Relaxed structures from a DFT study of V on Si's site at the 90° Shockley partial in Si (Fd-3m)

They can include metastable forms and reference structures, such as a clean host or a free molecule. Learned potentials proposed many of the starting structures, and made any amorphous part.

The defect in the dipole's cell (Si575V, charge -1, net moment 2 μB), relaxed in r2SCAN:
576
Lattice="18.8602 -18.9094 0.0129 21.0645 18.9094 -0.0214 0 0 15.3992" pbc="T T T"
Si 21.822 -15.348 0.014
Si 21.736 -12.99 0.012
Si 17.281 -12.21 0.01
Si 23.921 -12.16 0.014
Si 10.545 -9.878 0.009
Si 17.26 -9.844 0.01
Si 23.902 -9.817 0.014
Si 19.487 -9.056 0.013
Si 19.523 -6.695 0.017
Si 26.137 -6.696 0.014
Si 8.261 -5.884 0.006
Si 15.072 -5.9 0.007
Si 21.751 -5.902 0.018
Si 28.346 -5.93 0.039
Si 15.174 -3.533 0.009
Si 21.867 -3.546 0.019
Si 3.677 -2.755 0.012
Si 17.451 -2.76 0.012
Si 24.105 -2.756 0.013
Si 17.748 -0.41 0.02
Si 24.327 -0.401 0.028
Si 1.072 0.396 0.012
Si 19.988 0.396 0.007
Si 20.262 2.746 0.016
Si 26.984 2.742 0.021
Si 7.337 2.792 0.001
Si 13.744 2.893 0.022
Si 29.324 3.388 0.012
Si 22.511 3.544 0.018
Si 15.955 3.6 0.014
Si 29.353 5.797 0.008
Si 16.018 5.935 0.013
Si 22.619 5.903 0.011
Si 31.597 6.625 -0.014
Si 18.228 6.708 0.008
Si 24.862 6.682 0.014
Si 24.893 9.048 0.004
Si 11.645 9.064 -0.004
Si 18.249 9.055 0.004
Si 13.854 9.817 0.027
Si 20.456 9.85 -0.002
Si 27.13 9.828 0.009
Si 20.421 12.206 -0.011
Si 27.104 12.204 -0.004
Si 22.63 12.997 -0.011
Si 22.533 15.356 -0.018
Si 28.41 -3.586 0.055
Si 30.617 -2.865 0.132
Si 3.34 -0.397 0.071
Si 7.627 0.428 0.069
Si 26.556 0.418 0.079
Si 13.832 12.146 0.052
Si 13.351 0.61 0.269
Si 31.073 -0.591 0.552
Si 11.136 0.615 1.258
Si 33.276 -0.596 1.61
Si 11.724 -3.426 1.806
Si 10.577 2.867 1.763
Si 16.307 -16.152 1.919
Si 18.511 -15.35 1.931
Si 18.416 -12.992 1.931
Si 25.023 -12.958 1.925
Si 13.888 -12.264 1.928
Si 20.624 -12.2 1.935
Si 13.891 -9.87 1.925
Si 20.598 -9.843 1.935
Si 27.19 -9.818 1.914
Si 16.131 -9.067 1.937
Si 29.408 -9.095 1.934
Si 9.432 -9.046 1.936
Si 22.806 -9.042 1.94
Si 29.407 -6.775 1.945
Si 16.169 -6.69 1.943
Si 22.839 -6.692 1.943
Si 9.437 -6.64 1.926
Si 18.417 -5.911 1.944
Si 25.054 -5.909 1.938
Si 11.69 -5.826 1.867
Si 25.146 -3.557 1.947
Si 4.834 -3.532 1.94
Si 18.527 -3.547 1.949
Si 33.742 -2.879 1.903
Si 20.779 -2.754 1.945
Si 14.063 -2.703 1.913
Si 23.25 0.405 1.944
Si 37.672 0.395 1.864
Si 16.97 2.749 1.943
Si 4.071 2.762 1.929
Si 23.603 2.751 1.946
Si 32.718 3.371 1.908
Si 19.196 3.543 1.944
Si 6.223 3.609 1.904
Si 12.712 3.729 1.927
Si 32.712 5.788 1.908
Si 19.299 5.899 1.934
Si 25.978 5.892 1.944
Si 12.735 6.036 1.936
Si 28.251 6.621 1.95
Si 14.953 6.731 1.939
Si 21.523 6.697 1.935
Si 8.341 6.769 1.867
Si 28.268 9.023 1.931
Si 14.958 9.057 1.946
Si 21.557 9.058 1.926
Si 17.155 9.846 1.928
Si 23.781 9.848 1.926
Si 17.117 12.19 1.917
Si 23.755 12.213 1.918
Si 19.308 12.991 1.913
Si 25.979 13.011 1.92
Si 19.207 15.343 1.896
Si 21.392 16.146 1.902
Si 21.055 18.502 1.897
Si 31.603 -6.017 2.014
Si 27.36 -2.786 1.975
Si 7.058 -2.705 1.952
Si 14.534 -0.374 2.015
Si 21.006 -0.398 1.958
Si 27.58 -0.426 1.977
Si 4.473 0.415 1.992
Si 16.755 0.396 1.971
Si 30.368 2.628 2.012
Si 25.889 3.526 1.961
Si 31.581 -3.695 2.064
Si 6.788 -0.338 2.103
Si 29.8 0.316 2.285
Si 11.237 -0.342 3.467
Si 34.247 0.331 3.617
Si 9.466 3.684 3.698
Si 15.06 -13.015 3.848
Si 26.091 -9.068 3.847
Si 12.777 -9.035 3.842
Si 12.795 -6.634 3.823
Si 10.663 -2.649 3.754
Si 36.558 -0.416 3.751
Si 1.085 0.403 3.821
Si 33.979 2.696 3.804
Si 13.686 2.782 3.834
Si 36.202 3.527 3.819
Si 9.45 6.009 3.769
Si 31.606 6.629 3.843
Si 18.24 9.035 3.848
Si 27.151 9.862 3.848
Si 20.414 12.196 3.838
Si 27.147 12.255 3.84
Si 16.022 12.96 3.849
Si 22.62 12.989 3.839
Si 22.519 15.346 3.827
Si 18.107 16.148 3.819
Si 19.639 -16.146 3.856
Si 21.825 -15.343 3.864
Si 21.731 -12.992 3.86
Si 17.284 -12.217 3.855
Si 23.924 -12.194 3.859
Si 10.547 -9.875 3.856
Si 17.263 -9.851 3.857
Si 23.892 -9.85 3.861
Si 19.489 -9.062 3.861
Si 19.526 -6.701 3.864
Si 26.099 -6.74 3.862
Si 28.313 -6.037 3.866
Si 15.058 -5.873 3.866
Si 21.751 -5.904 3.867
Si 8.324 -5.803 3.859
Si 28.336 -3.73 3.88
Si 34.815 -3.604 3.851
Si 15.134 -3.496 3.875
Si 21.857 -3.549 3.869
Si 8.312 -3.388 3.851
Si 3.655 -2.764 3.854
Si 24.083 -2.757 3.87
Si 17.429 -2.746 3.878
Si 3.322 -0.404 3.856
Si 17.713 -0.395 3.944
Si 24.291 -0.402 3.87
Si 13.435 0.424 3.909
Si 19.975 0.399 3.913
Si 26.509 0.375 3.865
Si 20.267 2.749 3.873
Si 26.982 2.706 3.9
Si 7.292 2.894 3.856
Si 15.905 3.544 3.864
Si 22.515 3.548 3.871
Si 29.353 5.818 3.907
Si 15.997 5.894 3.861
Si 22.625 5.911 3.861
Si 18.211 6.684 3.857
Si 24.87 6.699 3.864
Si 11.643 6.773 3.858
Si 11.641 9.093 3.866
Si 24.908 9.071 3.852
Si 13.862 9.809 3.876
Si 20.447 9.839 3.85
Si 13.848 12.131 3.9
Si 30.475 -2.878 4.002
Si 29.323 3.418 3.964
Si 7.7 0.603 4.121
Si 29.913 -0.626 4.498
Si 9.904 0.607 5.124
Si 27.725 -0.611 5.582
Si 10.443 2.851 5.631
Si 11.714 -3.435 5.74
Si 33.435 -0.425 5.66
Si 37.692 0.395 5.675
Si 8.355 6.75 5.719
Si 19.222 15.346 5.744
Si 21.097 18.512 5.724
Si 16.295 -16.156 5.77
Si 18.502 -15.358 5.782
Si 18.411 -12.998 5.784
Si 25.021 -12.943 5.798
Si 13.94 -12.209 5.775
Si 20.62 -12.207 5.787
Si 20.59 -9.851 5.789
Si 13.917 -9.832 5.766
Si 27.197 -9.826 5.767
Si 22.799 -9.058 5.786
Si 29.403 -9.061 5.802
Si 9.431 -9.047 5.783
Si 16.153 -9.049 5.781
Si 16.187 -6.681 5.781
Si 22.825 -6.711 5.793
Si 29.404 -6.738 5.814
Si 9.436 -6.646 5.782
Si 31.612 -6.007 5.831
Si 18.433 -5.906 5.789
Si 25.036 -5.939 5.789
Si 11.684 -5.832 5.762
Si 25.104 -3.603 5.798
Si 4.817 -3.548 5.773
Si 18.544 -3.547 5.792
Si 27.315 -2.894 5.793
Si 20.795 -2.75 5.799
Si 33.712 -2.791 5.758
Si 7.027 -2.707 5.767
Si 14.024 -2.697 5.824
Si 21.072 -0.4 5.819
Si 4.307 0.408 5.812
Si 23.313 0.404 5.819
Si 16.955 2.745 5.796
Si 4.073 2.773 5.778
Si 23.604 2.755 5.8
Si 19.188 3.539 5.794
Si 25.878 3.528 5.807
Si 32.858 3.503 5.767
Si 6.231 3.631 5.8
Si 12.656 3.584 5.761
Si 12.701 5.93 5.77
Si 19.296 5.898 5.785
Si 25.974 5.897 5.792
Si 32.784 5.878 5.763
Si 14.92 6.682 5.784
Si 21.522 6.692 5.786
Si 28.229 6.672 5.8
Si 14.945 9.017 5.79
Si 21.555 9.053 5.776
Si 28.257 9.055 5.779
Si 17.148 9.813 5.771
Si 23.779 9.843 5.777
Si 17.126 12.156 5.758
Si 23.749 12.206 5.765
Si 19.309 12.988 5.76
Si 25.972 12.997 5.764
Si 21.407 16.149 5.752
Si 31.589 -3.683 5.872
Si 6.519 -0.373 5.878
Si 16.59 0.404 5.868
Si 30.635 2.676 5.866
Si 14.267 -0.335 5.958
Si 31.256 0.367 6.11
Si 9.81 -0.373 7.311
Si 10.41 -2.681 7.596
Si 36.727 -0.409 7.636
Si 26.816 0.332 7.611
Si 34.521 0.369 7.564
Si 9.461 3.677 7.59
Si 9.44 6 7.646
Si 19.633 -16.149 7.71
Si 21.822 -15.348 7.715
Si 15.071 -12.997 7.706
Si 21.736 -12.989 7.713
Si 17.292 -12.202 7.712
Si 23.922 -12.159 7.715
Si 10.552 -9.864 7.71
Si 17.266 -9.836 7.712
Si 23.903 -9.816 7.714
Si 12.788 -9.051 7.694
Si 19.493 -9.05 7.715
Si 26.111 -9.033 7.694
Si 12.819 -6.666 7.674
Si 19.53 -6.689 7.719
Si 26.139 -6.693 7.713
Si 8.261 -5.882 7.706
Si 15.077 -5.896 7.709
Si 21.76 -5.897 7.721
Si 28.35 -5.923 7.739
Si 28.412 -3.578 7.747
Si 34.828 -3.637 7.651
Si 8.185 -3.509 7.695
Si 15.178 -3.53 7.711
Si 21.875 -3.538 7.728
Si 3.678 -2.755 7.713
Si 17.454 -2.757 7.718
Si 24.114 -2.747 7.727
Si 17.755 -0.408 7.733
Si 24.486 -0.405 7.682
Si 1.069 0.396 7.719
Si 20.001 0.396 7.73
Si 20.267 2.747 7.721
Si 27.042 2.699 7.691
Si 34.014 2.704 7.696
Si 7.336 2.792 7.701
Si 13.742 2.893 7.723
Si 29.347 3.447 7.728
Si 22.516 3.542 7.726
Si 36.222 3.546 7.689
Si 15.952 3.601 7.716
Si 29.363 5.838 7.705
Si 16.016 5.936 7.714
Si 22.621 5.903 7.714
Si 31.612 6.646 7.689
Si 11.643 6.747 7.691
Si 18.226 6.711 7.709
Si 24.864 6.682 7.717
Si 24.893 9.049 7.705
Si 11.642 9.072 7.702
Si 18.249 9.057 7.703
Si 13.86 9.802 7.711
Si 27.129 9.832 7.709
Si 20.456 9.852 7.699
Si 13.845 12.125 7.728
Si 20.421 12.208 7.69
Si 27.103 12.207 7.695
Si 16.03 12.937 7.672
Si 22.629 13 7.691
Si 22.534 15.359 7.684
Si 18.118 16.136 7.665
Si 30.629 -2.859 7.835
Si 3.338 -0.396 7.774
Si 7.623 0.428 7.768
Si 13.346 0.611 7.971
Si 31.155 -0.601 8.276
Si 11.131 0.616 8.959
Si 33.341 -0.621 9.31
Si 11.723 -3.425 9.506
Si 10.575 2.868 9.463
Si 16.312 -16.15 9.632
Si 18.514 -15.347 9.637
Si 18.419 -12.989 9.635
Si 25.024 -12.956 9.626
Si 13.899 -12.251 9.63
Si 20.628 -12.196 9.637
Si 13.898 -9.86 9.626
Si 20.604 -9.839 9.637
Si 27.19 -9.814 9.616
Si 16.138 -9.06 9.639
Si 29.403 -9.076 9.642
Si 9.433 -9.042 9.637
Si 22.813 -9.035 9.641
Si 16.176 -6.684 9.644
Si 22.853 -6.683 9.644
Si 9.437 -6.637 9.626
Si 18.425 -5.904 9.645
Si 25.071 -5.896 9.641
Si 11.69 -5.824 9.568
Si 4.832 -3.533 9.643
Si 33.772 -2.909 9.587
Si 14.062 -2.702 9.613
Si 21.09 -0.398 9.649
Si 27.736 -0.407 9.646
Si 23.382 0.388 9.623
Si 37.685 0.397 9.604
Si 23.636 2.742 9.638
Si 4.071 2.763 9.63
Si 16.969 2.753 9.645
Si 32.735 3.396 9.612
Si 19.195 3.546 9.644
Si 25.926 3.494 9.637
Si 6.223 3.61 9.605
Si 12.709 3.73 9.627
Si 32.727 5.806 9.61
Si 19.298 5.902 9.635
Si 25.994 5.871 9.629
Si 12.734 6.037 9.636
Si 14.951 6.734 9.638
Si 21.523 6.699 9.635
Si 8.342 6.772 9.568
Si 28.268 9.031 9.63
Si 14.957 9.06 9.644
Si 21.556 9.059 9.627
Si 17.154 9.846 9.627
Si 23.781 9.85 9.626
Si 17.118 12.189 9.618
Si 23.754 12.214 9.619
Si 19.308 12.991 9.615
Si 25.979 13.01 9.621
Si 19.208 15.342 9.601
Si 21.393 16.146 9.607
Si 21.064 18.504 9.617
Si 29.405 -6.751 9.659
Si 31.622 -6.058 9.684
Si 31.626 -3.755 9.728
Si 18.537 -3.541 9.653
Si 25.182 -3.542 9.652
Si 27.41 -2.766 9.687
Si 7.057 -2.705 9.653
Si 20.793 -2.747 9.65
Si 14.531 -0.374 9.715
Si 4.472 0.415 9.694
Si 16.75 0.399 9.672
Si 30.4 2.665 9.695
Si 28.255 6.633 9.65
Si 6.787 -0.338 9.804
Si 30.001 0.348 10.022
Si 11.234 -0.342 11.166
Si 34.185 0.3 11.365
Si 9.465 3.685 11.398
Si 12.777 -9.034 11.543
Si 26.103 -9.048 11.548
Si 12.796 -6.634 11.524
Si 10.661 -2.65 11.454
Si 36.52 -0.422 11.47
Si 1.091 0.405 11.536
Si 33.961 2.676 11.515
Si 13.685 2.782 11.532
Si 36.186 3.517 11.524
Si 9.449 6.009 11.469
Si 31.606 6.632 11.544
Si 24.878 6.686 11.549
Si 18.238 9.038 11.55
Si 24.911 9.062 11.545
Si 20.412 12.196 11.542
Si 27.147 12.252 11.541
Si 22.619 12.988 11.541
Si 22.516 15.344 11.532
Si 18.1 16.145 11.523
Si 19.641 -16.144 11.561
Si 21.828 -15.339 11.566
Si 15.054 -13.023 11.551
Si 21.736 -12.986 11.562
Si 17.279 -12.219 11.558
Si 23.929 -12.184 11.56
Si 10.55 -9.874 11.557
Si 17.264 -9.852 11.559
Si 23.903 -9.837 11.562
Si 19.491 -9.059 11.561
Si 19.534 -6.698 11.564
Si 26.123 -6.713 11.567
Si 28.33 -5.971 11.591
Si 15.059 -5.871 11.566
Si 21.762 -5.898 11.567
Si 8.324 -5.804 11.56
Si 28.461 -3.646 11.587
Si 34.812 -3.616 11.56
Si 15.135 -3.494 11.574
Si 21.879 -3.542 11.57
Si 8.311 -3.388 11.551
Si 3.652 -2.765 11.558
Si 24.114 -2.751 11.571
Si 30.653 -2.825 11.626
Si 17.43 -2.744 11.575
Si 3.326 -0.405 11.563
Si 17.729 -0.395 11.631
Si 24.416 -0.407 11.575
Si 13.431 0.424 11.606
Si 20.001 0.396 11.586
Si 26.675 0.374 11.603
Si 20.276 2.748 11.565
Si 27.019 2.715 11.592
Si 7.292 2.894 11.557
Si 22.527 3.542 11.556
Si 15.903 3.55 11.564
Si 29.358 5.82 11.599
Si 15.994 5.902 11.563
Si 22.631 5.906 11.554
Si 18.209 6.688 11.557
Si 11.642 6.775 11.557
Si 11.64 9.095 11.565
Si 13.861 9.81 11.577
Si 20.445 9.84 11.551
Si 27.152 9.859 11.55
Si 13.846 12.129 11.601
Si 16.021 12.953 11.551
Si 29.34 3.427 11.658
Si 7.701 0.604 11.821
V 29.159 -0.926 11.94
Si 9.905 0.608 12.825
Si 33.194 -0.466 13.347
Si 10.444 2.851 13.33
Si 11.714 -3.436 13.439
Si 37.67 0.387 13.381
Si 8.355 6.75 13.418
Si 21.083 18.509 13.429
Si 16.286 -16.161 13.471
Si 18.495 -15.359 13.483
Si 18.409 -12.999 13.485
Si 25.022 -12.942 13.498
Si 13.914 -12.234 13.474
Si 20.62 -12.204 13.487
Si 13.906 -9.851 13.465
Si 20.595 -9.846 13.488
Si 27.197 -9.826 13.467
Si 9.43 -9.05 13.483
Si 16.143 -9.059 13.48
Si 29.4 -9.061 13.499
Si 22.805 -9.046 13.486
Si 16.182 -6.689 13.479
Si 22.84 -6.695 13.494
Si 29.406 -6.739 13.518
Si 9.435 -6.648 13.482
Si 31.612 -6.013 13.54
Si 18.429 -5.91 13.486
Si 25.056 -5.911 13.491
Si 11.683 -5.834 13.462
Si 4.817 -3.55 13.473
Si 18.543 -3.55 13.487
Si 25.17 -3.568 13.486
Si 20.795 -2.751 13.491
Si 27.385 -2.785 13.512
Si 33.698 -2.796 13.461
Si 7.027 -2.708 13.467
Si 14.023 -2.697 13.522
Si 21.079 -0.401 13.496
Si 4.314 0.408 13.514
Si 23.321 0.404 13.481
Si 30.574 2.539 13.538
Si 16.957 2.746 13.491
Si 4.075 2.773 13.478
Si 23.605 2.756 13.491
Si 32.792 3.443 13.465
Si 19.191 3.538 13.485
Si 25.877 3.532 13.49
Si 6.232 3.631 13.5
Si 12.657 3.583 13.459
Si 32.754 5.833 13.461
Si 12.703 5.929 13.467
Si 19.297 5.897 13.482
Si 25.974 5.897 13.485
Si 14.917 6.69 13.488
Si 21.525 6.689 13.479
Si 28.233 6.659 13.5
Si 14.94 9.028 13.499
Si 21.556 9.05 13.473
Si 28.259 9.045 13.482
Si 17.145 9.816 13.475
Si 23.781 9.836 13.472
Si 17.119 12.158 13.465
Si 23.75 12.201 13.463
Si 19.303 12.988 13.463
Si 25.972 12.994 13.465
Si 19.209 15.346 13.451
Si 21.397 16.148 13.456
Si 31.585 -3.701 13.558
Si 6.524 -0.374 13.579
Si 30.831 0.124 13.62
Si 16.593 0.404 13.554
Si 27.646 -0.443 13.654
Si 14.269 -0.336 13.652
Si 9.813 -0.373 15.011
Si 34.408 0.338 15.202
Si 10.411 -2.681 15.296
Si 36.649 -0.414 15.314
Si 9.463 3.676 15.29
Si 9.441 5.999 15.345
Si 19.633 -16.15 15.407
Si 15.057 -13.012 15.402
Si 12.781 -9.062 15.392
Si 26.109 -9.035 15.392
Si 12.816 -6.673 15.372
Si 34.801 -3.629 15.363
Si 8.187 -3.51 15.394
Si 33.983 2.68 15.38
Si 36.195 3.531 15.384
Si 11.646 6.742 15.387
Si 16.019 12.944 15.38
Si 18.095 16.137 15.37
